Relaxed structures from a DFT study of these cases:
- MoO2Br2 adsorbed on methylated amorphous SiO2 (a model of SiOCH), with 2.8 Si-CH3 and 1.4 OH per nm²
- the reaction O-H* + MoO2Br2 → O-MoO2Br* + HBr on methylated amorphous SiO2 (a model of SiOCH), with 2.8 Si-CH3 and 1.4 OH per nm²
- the reaction O-H* + MoO2Br2 → O-MoOBr2(OH)* on methylated amorphous SiO2 (a model of SiOCH), with 2.8 Si-CH3 and 1.4 OH per nm²

They can include metastable forms and reference structures, such as a clean host or a free molecule. Learned potentials proposed many of the starting structures, and made any amorphous part.

A slab (Br2C4H20MoO58Si29), relaxed in r2SCAN+rVV10 with the first 34 atoms held:
114
Lattice="12.0481 0 0 -0.1842 12.0409 0 0 0 30" pbc="T T F"
H 6.495 8.504 6
H 1.397 2.37 6.221
H 5.891 4.253 6.189
H 11.44 11.547 6.236
O 0.269 11.59 6.618
O 0.771 2.226 6.933
O 8.161 3.645 7.092
H 10.634 4.226 7.212
Si 6.606 3.958 7.436
Si 6.571 8.685 7.449
Si 0.771 0.764 7.654
O 7.192 10.182 7.744
H 2.94 4.14 7.884
Si 9.444 3.98 8.027
O 5.941 2.668 8.148
O 7.549 7.546 8.092
O 5.076 8.57 8.086
O 2.237 0.405 8.21
O 6.488 5.182 8.481
O 9.145 0.083 8.704
O 11.695 0.874 8.784
O 9.067 5.368 8.81
O 3.884 10.753 8.875
O 9.703 2.679 8.951
Si 7.654 6.183 8.968
Si 7.948 10.878 9
Si 3.326 0.06 9.346
Si 10.2 1.178 9.301
Si 4.285 9.267 9.312
O 8.806 9.659 9.647
O 2.968 8.441 9.835
O 6.863 11.426 10.101
O 5.329 9.28 10.562
O 2.308 11.819 10.685
Si 3.012 4.296 9.331
O 3.012 5.89 9.475
O 4.475 1.163 9.663
Si 5.367 2.515 9.671
O 4.38 3.742 9.992
O 1.796 3.592 10.145
O 7.307 6.463 10.517
Si 2.849 7.025 10.582
O 6.536 2.636 10.811
O 10.325 1.082 10.903
Si 9.203 9.482 11.213
O 1.406 6.797 11.29
O 11.724 3.252 11.548
O 10.683 10.025 11.477
O 4.133 7.037 11.588
Si 1.294 3.312 11.661
O 9.021 7.968 11.719
Si 7.093 11.469 11.715
Si 10.47 2.318 11.938
O 9.046 3.149 11.884
Si 4.972 8.403 11.921
Si 7.578 2.414 12.038
Si 7.677 7.091 11.952
Si 2.005 0.292 12.13
O 7.933 0.85 12.051
O 8.177 10.353 12.097
O 1.965 1.927 12.214
O 0.319 11.826 12.334
O 6.412 7.965 12.517
O 1.688 4.574 12.633
Si 1.157 6.121 12.751
Si 11.443 10.593 12.783
O 5.868 11.281 12.754
O 3.995 9.251 12.885
O 8.002 5.963 13.036
O 2.75 11.616 13.245
O 0.289 9.342 13.274
O 10.771 1.79 13.421
O 11.698 6.124 13.354
O 7.064 2.755 13.54
H 9.228 3.894 13.71
O 1.937 7.162 13.743
O 10.421 11.219 13.89
Si 3.351 10.284 13.961
Si 1.139 8.471 14.347
Si 5.958 11.261 14.419
Si 10.312 0.675 14.509
O 9.183 4.269 14.6
Si 8.511 5.759 14.572
H 7.007 9.113 14.744
H 8.254 10.352 14.72
O 8.757 0.974 14.794
O 6.214 0.743 14.95
Si 7.39 1.862 14.908
Si 11.308 6.471 14.939
O 2.267 9.494 14.88
Br 3.712 3.187 14.998
O 9.716 6.795 14.962
O 4.513 10.751 14.959
C 7.249 10.127 15.065
H 6.243 5.435 15.442
O 0.063 7.848 15.38
C 7.114 6.023 15.734
H 6.828 7.077 15.718
H 11.456 4.15 15.753
O 1.849 0.525 15.876
O 11.088 0.862 15.905
H 12.016 0.598 15.955
H 0.906 5.059 16.038
C 11.862 5.116 16.051
H 7.235 10.155 16.158
C 7.336 2.758 16.506
Mo 2.792 1.71 16.629
H 6.456 3.393 16.603
H 8.229 3.353 16.672
H 7.38 5.769 16.761
H 11.563 5.311 17.083
H 7.281 1.994 17.286
O 1.756 2.603 17.591
Br 4.418 0.696 18.049

A slab (Br2C4H20MoO58Si29), relaxed in r2SCAN+rVV10 with the first 34 atoms held:
114
Lattice="12.0481 0 0 -0.1842 12.0409 0 0 0 30" pbc="T T F"
H 6.495 8.504 6
H 1.397 2.37 6.221
H 5.891 4.253 6.189
H 11.44 11.547 6.236
O 0.269 11.59 6.618
O 0.771 2.226 6.933
O 8.161 3.645 7.092
H 10.634 4.226 7.212
Si 6.606 3.958 7.436
Si 6.571 8.685 7.449
Si 0.771 0.764 7.654
O 7.192 10.182 7.744
H 2.94 4.14 7.884
Si 9.444 3.98 8.027
O 5.941 2.668 8.148
O 7.549 7.546 8.092
O 5.076 8.57 8.086
O 2.237 0.405 8.21
O 6.488 5.182 8.481
O 9.145 0.083 8.704
O 11.695 0.874 8.784
O 9.067 5.368 8.81
O 3.884 10.753 8.875
O 9.703 2.679 8.951
Si 7.654 6.183 8.968
Si 7.948 10.878 9
Si 3.326 0.06 9.346
Si 10.2 1.178 9.301
Si 4.285 9.267 9.312
O 8.806 9.659 9.647
O 2.968 8.441 9.835
O 6.863 11.426 10.101
O 5.329 9.28 10.562
O 2.308 11.819 10.685
Si 3.014 4.296 9.331
O 3.012 5.89 9.473
O 4.474 1.163 9.662
Si 5.367 2.514 9.67
O 4.382 3.743 9.992
O 1.799 3.591 10.143
O 7.306 6.462 10.516
Si 2.849 7.025 10.581
O 6.534 2.626 10.813
O 10.324 1.086 10.904
Si 9.205 9.479 11.212
O 1.404 6.798 11.285
O 11.721 3.258 11.538
O 10.684 10.023 11.478
O 4.133 7.035 11.587
Si 1.292 3.311 11.658
O 9.021 7.965 11.718
Si 7.095 11.467 11.715
Si 10.465 2.329 11.931
O 9.038 3.154 11.879
Si 4.97 8.403 11.921
Si 7.576 2.409 12.04
Si 7.676 7.09 11.951
Si 2.006 0.289 12.133
O 7.939 0.846 12.061
O 8.176 10.348 12.095
O 1.96 1.926 12.213
O 0.317 11.827 12.34
O 6.411 7.964 12.516
O 1.677 4.576 12.629
Si 1.149 6.124 12.744
Si 11.437 10.597 12.787
O 5.87 11.278 12.752
O 3.991 9.25 12.88
O 8 5.96 13.034
O 2.756 11.612 13.241
O 11.687 6.131 13.342
O 0.276 9.347 13.288
O 10.766 1.816 13.421
O 7.065 2.75 13.543
H 9.212 3.888 13.731
O 1.927 7.161 13.741
O 10.39 11.229 13.871
Si 3.356 10.282 13.965
Si 1.137 8.473 14.35
Si 5.969 11.248 14.417
Si 10.328 0.681 14.495
O 9.167 4.27 14.618
Si 8.5 5.765 14.573
H 7.049 9.111 14.719
H 8.278 10.369 14.715
O 8.783 1.012 14.834
Si 7.386 1.862 14.915
Si 11.3 6.479 14.927
O 2.275 9.483 14.878
O 6.229 0.727 14.956
O 9.708 6.799 14.96
O 4.533 10.724 14.956
Br 3.59 3.227 15.053
C 7.274 10.125 15.053
H 6.227 5.454 15.433
O 0.061 7.844 15.382
H 11.453 4.153 15.68
C 7.099 6.039 15.729
H 6.819 7.094 15.709
O 11.259 0.729 15.809
O 2.263 0.278 15.939
H 0.892 5.055 16.028
C 11.848 5.108 16.023
H 7.255 10.14 16.146
H 11.386 1.536 16.314
C 7.277 2.769 16.506
H 6.379 3.383 16.567
Mo 2.658 1.73 16.665
H 8.148 3.391 16.695
H 7.358 5.786 16.758
H 11.525 5.268 17.054
O 1.217 2.387 17.24
H 7.211 2.011 17.29
Br 4.154 1.336 18.491

A slab (Br2C4H20MoO58Si29), relaxed in r2SCAN+rVV10 with the first 34 atoms held:
114
Lattice="12.0481 0 0 -0.1842 12.0409 0 0 0 30" pbc="T T F"
H 6.495 8.504 6
H 1.397 2.37 6.221
H 5.891 4.253 6.189
H 11.44 11.547 6.236
O 0.269 11.59 6.618
O 0.771 2.226 6.933
O 8.161 3.645 7.092
H 10.634 4.226 7.212
Si 6.606 3.958 7.436
Si 6.571 8.685 7.449
Si 0.771 0.764 7.654
O 7.192 10.182 7.744
H 2.94 4.14 7.884
Si 9.444 3.98 8.027
O 5.941 2.668 8.148
O 7.549 7.546 8.092
O 5.076 8.57 8.086
O 2.237 0.405 8.21
O 6.488 5.182 8.481
O 9.145 0.083 8.704
O 11.695 0.874 8.784
O 9.067 5.368 8.81
O 3.884 10.753 8.875
O 9.703 2.679 8.951
Si 7.654 6.183 8.968
Si 7.948 10.878 9
Si 3.326 0.06 9.346
Si 10.2 1.178 9.301
Si 4.285 9.267 9.312
O 8.806 9.659 9.647
O 2.968 8.441 9.835
O 6.863 11.426 10.101
O 5.329 9.28 10.562
O 2.308 11.819 10.685
Si 3.013 4.297 9.33
O 3.01 5.891 9.473
O 4.473 1.163 9.661
Si 5.365 2.514 9.669
O 4.381 3.744 9.991
O 1.796 3.594 10.142
O 7.306 6.463 10.515
Si 2.848 7.025 10.581
O 6.532 2.626 10.812
O 10.32 1.085 10.904
Si 9.203 9.482 11.213
O 1.402 6.798 11.284
O 11.72 3.257 11.535
O 10.68 10.029 11.485
O 4.132 7.034 11.585
Si 1.291 3.312 11.657
O 9.018 7.968 11.72
Si 7.093 11.467 11.715
Si 10.461 2.331 11.926
O 9.035 3.156 11.871
Si 4.967 8.403 11.921
Si 7.573 2.413 12.039
Si 7.674 7.091 11.951
Si 2.007 0.291 12.134
O 7.931 0.848 12.068
O 8.177 10.353 12.097
O 1.962 1.928 12.208
O 0.316 11.832 12.336
O 6.408 7.963 12.517
O 1.673 4.576 12.63
Si 1.144 6.124 12.743
O 5.864 11.267 12.744
Si 11.438 10.605 12.79
O 3.98 9.251 12.873
O 8.002 5.958 13.03
O 11.681 6.13 13.341
O 0.276 9.353 13.289
O 2.748 11.614 13.251
O 10.754 1.82 13.417
O 7.065 2.762 13.541
H 9.211 3.882 13.748
O 1.92 7.158 13.742
O 10.404 11.243 13.885
Si 3.353 10.28 13.966
Si 1.134 8.474 14.35
Si 5.968 11.244 14.409
Si 10.317 0.694 14.498
O 9.161 4.272 14.631
Si 8.492 5.766 14.573
H 7.086 9.122 14.679
O 8.777 1.029 14.849
H 8.287 10.402 14.75
O 6.221 0.729 14.928
Si 7.37 1.87 14.913
Si 11.292 6.482 14.923
O 2.272 9.48 14.879
O 9.7 6.801 14.959
C 7.279 10.13 15.049
O 4.537 10.712 14.951
Br 3.527 3.192 15.092
H 6.224 5.432 15.425
O 0.053 7.847 15.378
H 11.452 4.157 15.692
C 7.081 6.043 15.714
H 6.777 7.091 15.661
O 11.249 0.783 15.819
H 0.886 5.071 16.037
C 11.842 5.117 16.029
O 2.387 0.194 16.099
H 7.224 10.112 16.141
H 11.109 1.51 16.429
C 7.231 2.772 16.504
H 6.333 3.388 16.543
H 8.097 3.393 16.714
Mo 2.974 1.599 16.791
H 7.333 5.823 16.751
H 11.513 5.291 17.056
H 7.135 2.014 17.285
O 4.346 1.194 17.667
Br 1.317 2.483 18.292

A slab (Br2C4H20MoO58Si29), relaxed in r2SCAN+rVV10 with the first 34 atoms held:
114
Lattice="12.0481 0 0 -0.1842 12.0409 0 0 0 30" pbc="T T F"
H 6.495 8.504 6
H 1.397 2.37 6.221
H 5.891 4.253 6.189
H 11.44 11.547 6.236
O 0.269 11.59 6.618
O 0.771 2.226 6.933
O 8.161 3.645 7.092
H 10.634 4.226 7.212
Si 6.606 3.958 7.436
Si 6.571 8.685 7.449
Si 0.771 0.764 7.654
O 7.192 10.182 7.744
H 2.94 4.14 7.884
Si 9.444 3.98 8.027
O 5.941 2.668 8.148
O 7.549 7.546 8.092
O 5.076 8.57 8.086
O 2.237 0.405 8.21
O 6.488 5.182 8.481
O 9.145 0.083 8.704
O 11.695 0.874 8.784
O 9.067 5.368 8.81
O 3.884 10.753 8.875
O 9.703 2.679 8.951
Si 7.654 6.183 8.968
Si 7.948 10.878 9
Si 3.326 0.06 9.346
Si 10.2 1.178 9.301
Si 4.285 9.267 9.312
O 8.806 9.659 9.647
O 2.968 8.441 9.835
O 6.863 11.426 10.101
O 5.329 9.28 10.562
O 2.308 11.819 10.685
Si 3.014 4.297 9.331
O 3.012 5.891 9.475
O 4.474 1.163 9.663
Si 5.367 2.514 9.671
O 4.38 3.743 9.992
O 1.797 3.594 10.143
O 7.306 6.463 10.516
Si 2.848 7.025 10.582
O 6.534 2.63 10.813
O 10.322 1.082 10.903
Si 9.202 9.481 11.213
O 1.403 6.799 11.287
O 11.722 3.255 11.54
O 10.681 10.025 11.478
O 4.131 7.037 11.589
Si 1.291 3.313 11.658
O 9.018 7.968 11.72
Si 7.092 11.467 11.716
Si 10.466 2.323 11.932
O 9.042 3.151 11.875
Si 4.969 8.405 11.922
Si 7.577 2.413 12.041
Si 7.673 7.091 11.953
Si 2.004 0.294 12.13
O 7.93 0.848 12.063
O 8.178 10.354 12.097
O 1.962 1.929 12.21
O 0.315 11.831 12.331
O 6.408 7.966 12.518
O 1.68 4.576 12.631
Si 1.15 6.123 12.747
O 5.863 11.267 12.746
Si 11.439 10.599 12.783
O 3.983 9.254 12.877
O 7.998 5.962 13.036
O 11.69 6.127 13.348
O 0.285 9.349 13.277
O 2.74 11.621 13.254
O 10.767 1.802 13.417
O 7.074 2.763 13.543
H 9.217 3.888 13.739
O 1.929 7.161 13.742
O 10.419 11.231 13.89
Si 3.349 10.285 13.962
Si 1.136 8.474 14.346
Si 5.96 11.254 14.413
Si 10.322 0.689 14.51
O 9.167 4.274 14.624
Si 8.498 5.766 14.576
H 7.028 9.114 14.735
H 8.263 10.366 14.72
O 8.776 1.003 14.831
O 6.224 0.739 14.923
Si 7.388 1.867 14.913
Si 11.298 6.479 14.931
O 2.267 9.491 14.88
Br 3.632 3.168 15.021
O 9.707 6.802 14.958
O 4.518 10.742 14.953
C 7.258 10.13 15.06
H 6.222 5.472 15.433
O 0.057 7.851 15.377
C 7.101 6.044 15.734
H 6.832 7.103 15.725
H 11.443 4.159 15.756
H 0.002 0.549 15.93
O 11.144 0.875 15.885
O 1.965 0.427 16.048
H 0.896 5.07 16.029
C 11.852 5.126 16.047
H 7.237 10.156 16.152
C 7.273 2.763 16.508
H 6.418 3.436 16.542
Mo 2.953 1.628 16.711
H 8.178 3.323 16.732
H 7.358 5.777 16.759
H 11.556 5.331 17.078
H 7.127 2.004 17.281
O 4.286 0.88 17.39
Br 1.742 2.756 18.43

A slab (Br2C4H20MoO58Si29), relaxed in r2SCAN+rVV10 with the first 34 atoms held:
114
Lattice="12.0481 0 0 -0.1842 12.0409 0 0 0 30" pbc="T T F"
H 6.495 8.504 6
H 1.397 2.37 6.221
H 5.891 4.253 6.189
H 11.44 11.547 6.236
O 0.269 11.59 6.618
O 0.771 2.226 6.933
O 8.161 3.645 7.092
H 10.634 4.226 7.212
Si 6.606 3.958 7.436
Si 6.571 8.685 7.449
Si 0.771 0.764 7.654
O 7.192 10.182 7.744
H 2.94 4.14 7.884
Si 9.444 3.98 8.027
O 5.941 2.668 8.148
O 7.549 7.546 8.092
O 5.076 8.57 8.086
O 2.237 0.405 8.21
O 6.488 5.182 8.481
O 9.145 0.083 8.704
O 11.695 0.874 8.784
O 9.067 5.368 8.81
O 3.884 10.753 8.875
O 9.703 2.679 8.951
Si 7.654 6.183 8.968
Si 7.948 10.878 9
Si 3.326 0.06 9.346
Si 10.2 1.178 9.301
Si 4.285 9.267 9.312
O 8.806 9.659 9.647
O 2.968 8.441 9.835
O 6.863 11.426 10.101
O 5.329 9.28 10.562
O 2.308 11.819 10.685
Si 3.017 4.299 9.33
O 3.008 5.893 9.47
O 4.471 1.165 9.661
Si 5.366 2.514 9.669
O 4.385 3.748 9.989
O 1.805 3.593 10.147
O 7.309 6.458 10.517
Si 2.847 7.024 10.582
O 6.533 2.622 10.811
O 10.327 1.092 10.903
Si 9.198 9.481 11.215
O 1.405 6.791 11.291
O 11.724 3.274 11.532
O 10.674 10.029 11.496
O 4.134 7.032 11.583
Si 1.298 3.316 11.662
O 9.018 7.967 11.718
Si 7.089 11.468 11.715
Si 10.464 2.348 11.913
O 9.034 3.161 11.865
Si 4.969 8.4 11.918
Si 7.575 2.41 12.038
Si 7.675 7.088 11.953
Si 2.002 0.29 12.133
O 7.941 0.846 12.063
O 8.173 10.352 12.097
O 1.953 1.925 12.214
O 0.311 11.826 12.337
O 6.409 7.961 12.514
O 1.686 4.571 12.641
O 5.859 11.276 12.741
Si 1.158 6.119 12.755
Si 11.438 10.597 12.798
O 3.982 9.252 12.865
O 8.005 5.964 13.04
O 0.273 9.347 13.302
O 2.731 11.613 13.26
O 10.765 1.828 13.403
O 11.7 6.118 13.364
O 7.074 2.758 13.54
H 9.187 3.894 13.73
O 1.933 7.163 13.743
O 10.413 11.239 13.908
Si 3.357 10.28 13.957
Si 1.142 8.47 14.358
Si 5.966 11.241 14.41
Si 10.311 0.701 14.467
O 9.169 4.274 14.619
Si 8.501 5.772 14.583
H 7.037 9.1 14.655
H 8.27 10.353 14.734
O 8.789 1.035 14.842
O 6.239 0.721 14.93
Si 7.375 1.87 14.917
Si 11.304 6.478 14.943
O 2.279 9.485 14.877
O 4.527 10.725 14.949
O 9.715 6.801 14.963
C 7.256 10.1 15.032
H 6.229 5.476 15.442
O 0.072 7.841 15.394
C 7.104 6.055 15.738
H 6.833 7.112 15.715
O 11.297 0.903 15.775
H 11.326 4.188 15.795
H 11.532 1.82 15.958
H 0.861 4.975 16.012
C 11.827 5.116 16.068
H 7.217 10.078 16.123
C 7.222 2.775 16.501
H 6.295 3.348 16.543
H 8.061 3.432 16.707
H 7.36 5.804 16.768
H 11.577 5.352 17.104
O 9.528 11.111 17.057
H 7.174 2.017 17.287
Br 0.892 10.994 17.464
Mo 10.735 11.799 18.006
Br 10.577 2.12 18.534
O 10.5 11.135 19.524

A slab (Br2C4H20MoO58Si29), relaxed in r2SCAN+rVV10 with the first 34 atoms held:
114
Lattice="12.0481 0 0 -0.1842 12.0409 0 0 0 30" pbc="T T F"
H 6.495 8.504 6
H 1.397 2.37 6.221
H 5.891 4.253 6.189
H 11.44 11.547 6.236
O 0.269 11.59 6.618
O 0.771 2.226 6.933
O 8.161 3.645 7.092
H 10.634 4.226 7.212
Si 6.606 3.958 7.436
Si 6.571 8.685 7.449
Si 0.771 0.764 7.654
O 7.192 10.182 7.744
H 2.94 4.14 7.884
Si 9.444 3.98 8.027
O 5.941 2.668 8.148
O 7.549 7.546 8.092
O 5.076 8.57 8.086
O 2.237 0.405 8.21
O 6.488 5.182 8.481
O 9.145 0.083 8.704
O 11.695 0.874 8.784
O 9.067 5.368 8.81
O 3.884 10.753 8.875
O 9.703 2.679 8.951
Si 7.654 6.183 8.968
Si 7.948 10.878 9
Si 3.326 0.06 9.346
Si 10.2 1.178 9.301
Si 4.285 9.267 9.312
O 8.806 9.659 9.647
O 2.968 8.441 9.835
O 6.863 11.426 10.101
O 5.329 9.28 10.562
O 2.308 11.819 10.685
Si 3.011 4.297 9.33
O 3.008 5.891 9.473
O 4.473 1.163 9.663
Si 5.366 2.515 9.67
O 4.378 3.743 9.991
O 1.792 3.593 10.139
O 7.306 6.465 10.516
Si 2.847 7.025 10.581
O 6.533 2.634 10.811
O 10.322 1.083 10.903
Si 9.199 9.483 11.214
O 1.403 6.799 11.289
O 11.721 3.254 11.542
O 10.676 10.032 11.484
O 4.132 7.033 11.585
Si 1.291 3.313 11.656
O 9.017 7.97 11.72
Si 7.091 11.471 11.715
Si 10.464 2.323 11.934
O 9.04 3.152 11.88
Si 4.969 8.401 11.918
Si 7.573 2.414 12.04
Si 7.674 7.091 11.953
Si 2.005 0.295 12.13
O 7.932 0.851 12.053
O 8.175 10.355 12.099
O 1.966 1.93 12.207
O 0.315 11.833 12.33
O 6.408 7.965 12.517
O 1.684 4.575 12.626
Si 1.152 6.12 12.748
Si 11.442 10.6 12.784
O 5.865 11.28 12.751
O 3.978 9.254 12.864
O 8.001 5.962 13.033
O 0.292 9.351 13.271
O 2.732 11.622 13.266
O 10.766 1.798 13.417
O 11.694 6.126 13.353
O 7.058 2.755 13.54
H 9.22 3.893 13.721
O 1.935 7.161 13.739
O 10.435 11.229 13.908
Si 3.355 10.281 13.954
Si 1.138 8.469 14.34
Si 5.964 11.257 14.418
Si 10.309 0.689 14.508
O 9.178 4.274 14.609
Si 8.503 5.764 14.573
H 7.044 9.119 14.722
H 8.271 10.377 14.725
O 8.757 0.993 14.8
Si 7.376 1.867 14.914
Si 11.301 6.475 14.938
O 2.267 9.491 14.876
O 4.527 10.72 14.949
O 6.211 0.737 14.951
O 9.71 6.802 14.958
Br 3.507 3.131 15.063
C 7.266 10.133 15.058
H 6.238 5.426 15.428
O 0.056 7.857 15.372
C 7.096 6.032 15.721
H 6.795 7.081 15.679
H 11.444 4.163 15.779
O 11.103 0.904 15.897
H 0.901 5.068 16.034
H 11.914 0.422 16.076
C 11.858 5.131 16.059
H 7.242 10.147 16.15
C 7.298 2.77 16.503
H 6.414 3.403 16.574
H 8.185 3.37 16.683
H 7.353 5.802 16.755
H 11.575 5.343 17.092
Br 2.01 11.963 17.066
Mo 3.05 2.166 17.2
H 7.218 2.017 17.29
O 1.943 3.138 17.997
O 4.449 2.162 18.124

A slab (C4H20O56Si29), relaxed in r2SCAN+rVV10 with the first 34 atoms held:
109
Lattice="12.0481 0 0 -0.1842 12.0409 0 0 0 30" pbc="T T F"
H 6.495 8.504 6
H 1.397 2.37 6.221
H 5.891 4.253 6.189
H 11.44 11.547 6.236
O 0.269 11.59 6.618
O 0.771 2.226 6.933
O 8.161 3.645 7.092
H 10.634 4.226 7.212
Si 6.606 3.958 7.436
Si 6.571 8.685 7.449
Si 0.771 0.764 7.654
O 7.192 10.182 7.744
H 2.94 4.14 7.884
Si 9.444 3.98 8.027
O 5.941 2.668 8.148
O 7.549 7.546 8.092
O 5.076 8.57 8.086
O 2.237 0.405 8.21
O 6.488 5.182 8.481
O 9.145 0.083 8.704
O 11.695 0.874 8.784
O 9.067 5.368 8.81
O 3.884 10.753 8.875
O 9.703 2.679 8.951
Si 7.654 6.183 8.968
Si 7.948 10.878 9
Si 3.326 0.06 9.346
Si 10.2 1.178 9.301
Si 4.285 9.267 9.312
O 8.806 9.659 9.647
O 2.968 8.441 9.835
O 6.863 11.426 10.101
O 5.329 9.28 10.562
O 2.308 11.819 10.685
Si 3.014 4.297 9.332
O 3.009 5.892 9.471
O 4.473 1.164 9.663
Si 5.367 2.515 9.67
O 4.383 3.745 9.99
O 1.8 3.596 10.151
O 7.306 6.466 10.516
Si 2.849 7.024 10.582
O 6.538 2.63 10.809
O 10.325 1.084 10.903
Si 9.202 9.481 11.212
O 1.409 6.794 11.294
O 10.682 10.028 11.474
O 11.729 3.254 11.551
O 4.136 7.033 11.583
Si 1.3 3.314 11.668
O 9.019 7.969 11.72
Si 7.092 11.467 11.715
Si 10.469 2.324 11.934
O 9.044 3.151 11.878
Si 4.968 8.402 11.918
Si 7.578 2.413 12.038
Si 7.673 7.093 11.953
Si 2.008 0.294 12.131
O 7.932 0.848 12.06
O 8.181 10.356 12.097
O 1.97 1.928 12.217
O 0.317 11.832 12.333
O 6.409 7.968 12.517
O 1.688 4.574 12.644
O 5.864 11.265 12.745
Si 1.159 6.121 12.756
Si 11.44 10.599 12.778
O 3.973 9.25 12.866
O 7.997 5.964 13.034
O 0.285 9.349 13.274
O 2.734 11.619 13.265
O 10.764 1.797 13.419
O 11.699 6.126 13.358
O 7.069 2.759 13.539
H 9.214 3.894 13.73
O 1.935 7.167 13.746
O 10.422 11.228 13.891
Si 3.353 10.28 13.957
Si 1.136 8.475 14.345
Si 5.962 11.249 14.412
Si 10.307 0.683 14.504
O 9.172 4.278 14.616
Si 8.501 5.769 14.574
H 7.037 9.113 14.733
H 8.271 10.365 14.71
O 8.764 1 14.826
O 6.215 0.732 14.928
Si 7.373 1.864 14.909
Si 11.299 6.481 14.938
O 2.258 9.504 14.881
O 4.528 10.714 14.949
O 9.708 6.808 14.953
C 7.268 10.13 15.055
H 6.231 5.459 15.434
O 0.056 7.859 15.377
C 7.103 6.043 15.731
H 6.823 7.098 15.711
H 11.429 4.169 15.769
O 11.113 0.869 15.895
H 11.991 0.496 15.975
H 0.879 5.073 16.07
C 11.836 5.134 16.067
H 7.254 10.156 16.147
C 7.256 2.765 16.499
H 6.356 3.377 16.555
H 8.126 3.385 16.694
H 7.362 5.789 16.759
H 11.519 5.343 17.091
H 7.187 2.005 17.281

A slab (BrC4H19MoO58Si29), relaxed in r2SCAN+rVV10 with the first 34 atoms held:
112
Lattice="12.0481 0 0 -0.1842 12.0409 0 0 0 30" pbc="T T F"
H 6.495 8.504 6
H 1.397 2.37 6.221
H 5.891 4.253 6.189
H 11.44 11.547 6.236
O 0.269 11.59 6.618
O 0.771 2.226 6.933
O 8.161 3.645 7.092
H 10.634 4.226 7.212
Si 6.606 3.958 7.436
Si 6.571 8.685 7.449
Si 0.771 0.764 7.654
O 7.192 10.182 7.744
H 2.94 4.14 7.884
Si 9.444 3.98 8.027
O 5.941 2.668 8.148
O 7.549 7.546 8.092
O 5.076 8.57 8.086
O 2.237 0.405 8.21
O 6.488 5.182 8.481
O 9.145 0.083 8.704
O 11.695 0.874 8.784
O 9.067 5.368 8.81
O 3.884 10.753 8.875
O 9.703 2.679 8.951
Si 7.654 6.183 8.968
Si 7.948 10.878 9
Si 3.326 0.06 9.346
Si 10.2 1.178 9.301
Si 4.285 9.267 9.312
O 8.806 9.659 9.647
O 2.968 8.441 9.835
O 6.863 11.426 10.101
O 5.329 9.28 10.562
O 2.308 11.819 10.685
Si 3.013 4.3 9.332
O 3.007 5.894 9.475
O 4.473 1.163 9.662
Si 5.366 2.515 9.671
O 4.383 3.746 9.989
O 1.799 3.6 10.149
O 7.304 6.468 10.514
Si 2.846 7.026 10.586
O 6.534 2.622 10.816
O 10.329 1.09 10.904
Si 9.205 9.478 11.21
O 1.406 6.801 11.301
O 11.73 3.266 11.549
O 10.687 10.025 11.464
O 4.134 7.035 11.586
Si 1.305 3.321 11.67
O 9.019 7.967 11.72
Si 7.097 11.466 11.714
Si 10.469 2.341 11.921
O 9.04 3.157 11.867
Si 4.967 8.404 11.919
Si 7.58 2.409 12.039
Si 7.67 7.094 11.951
Si 2.011 0.301 12.132
O 7.943 0.844 12.064
O 8.186 10.355 12.095
O 1.973 1.931 12.201
O 0.316 11.842 12.339
O 6.409 7.973 12.516
O 1.691 4.581 12.64
O 5.871 11.266 12.745
Si 1.158 6.122 12.764
Si 11.448 10.597 12.765
O 3.974 9.258 12.861
O 7.987 5.961 13.031
O 0.298 9.356 13.262
O 2.735 11.624 13.266
O 10.757 1.812 13.412
O 11.698 6.128 13.369
O 7.09 2.747 13.548
H 9.206 3.909 13.729
O 1.933 7.168 13.753
O 10.402 11.219 13.867
Si 3.356 10.285 13.957
Si 1.14 8.482 14.342
Si 5.971 11.238 14.412
Si 10.309 0.674 14.461
O 9.17 4.292 14.616
Si 8.493 5.783 14.571
H 7.049 9.099 14.711
H 8.278 10.354 14.715
O 6.239 0.717 14.937
O 8.789 0.994 14.86
Si 7.386 1.857 14.921
Si 11.285 6.51 14.94
O 9.692 6.836 14.932
O 2.268 9.501 14.877
O 4.536 10.711 14.948
C 7.273 10.112 15.048
O 1.567 2.447 15.389
H 6.232 5.448 15.448
O 0.044 7.887 15.369
C 7.097 6.048 15.733
H 6.8 7.098 15.706
O 11.246 0.817 15.793
H 11.262 4.258 15.883
H 0.809 5.008 16.054
C 11.781 5.187 16.109
H 7.249 10.124 16.141
Mo 0.756 1.521 16.537
C 7.255 2.764 16.506
H 6.333 3.343 16.557
H 8.101 3.417 16.696
H 7.366 5.808 16.762
H 11.547 5.471 17.137
H 7.21 2.009 17.295
Br 2.031 11.831 17.321
O 0.369 2.535 17.822
